Relaxed crystal structures

Li2MnGe (P4/nmm), relaxed in PBE:
{"group": "P4/nmm", "origin": 2, "cell": {"a": 4.206, "c": 6.375}, "sites": [["Li", "2c", 0.25, 0.25, 0.7445], ["Li", "2b", 0.75, 0.25, 0.5], ["Mn", "2a", 0.75, 0.25, 0], ["Ge", "2c", 0.25, 0.25, 0.2348]]}

BaMn2GeAs (P4/mmm), relaxed in PBE:
{"group": "P4/mmm", "cell": {"a": 4.224, "c": 12.26}, "sites": [["Ba", "1a", 0, 0, 0], ["Ba", "1d", 0.5, 0.5, 0.5], ["Mn", "4i", 0, 0.5, 0.2467], ["Ge", "2h", 0.5, 0.5, 0.1365], ["As", "2g", 0, 0, 0.3534]]}

MgMnGe (P4/nmm), relaxed in PBE:
{"group": "P4/nmm", "origin": 2, "cell": {"a": 4.353, "c": 6.113}, "sites": [["Mg", "2b", 0.75, 0.25, 0.5], ["Mn", "2a", 0.75, 0.25, 0], ["Ge", "2c", 0.25, 0.25, 0.2234]]}

Ca3Mn3SnGe2 (P4/nmm), relaxed in PBE:
{"group": "P4/nmm", "origin": 2, "cell": {"a": 4.284, "c": 21.768}, "sites": [["Ca", "2c", 0.25, 0.25, 0.2333], ["Ca", "2c", 0.25, 0.25, 0.5555], ["Ca", "2c", 0.25, 0.25, 0.8819], ["Mn", "2a", 0.75, 0.25, 0], ["Mn", "4f", 0.75, 0.25, 0.3383], ["Ge", "2c", 0.25, 0.25, 0.406], ["Ge", "2c", 0.25, 0.25, 0.7297], ["Sn", "2c", 0.25, 0.25, 0.0787]]}
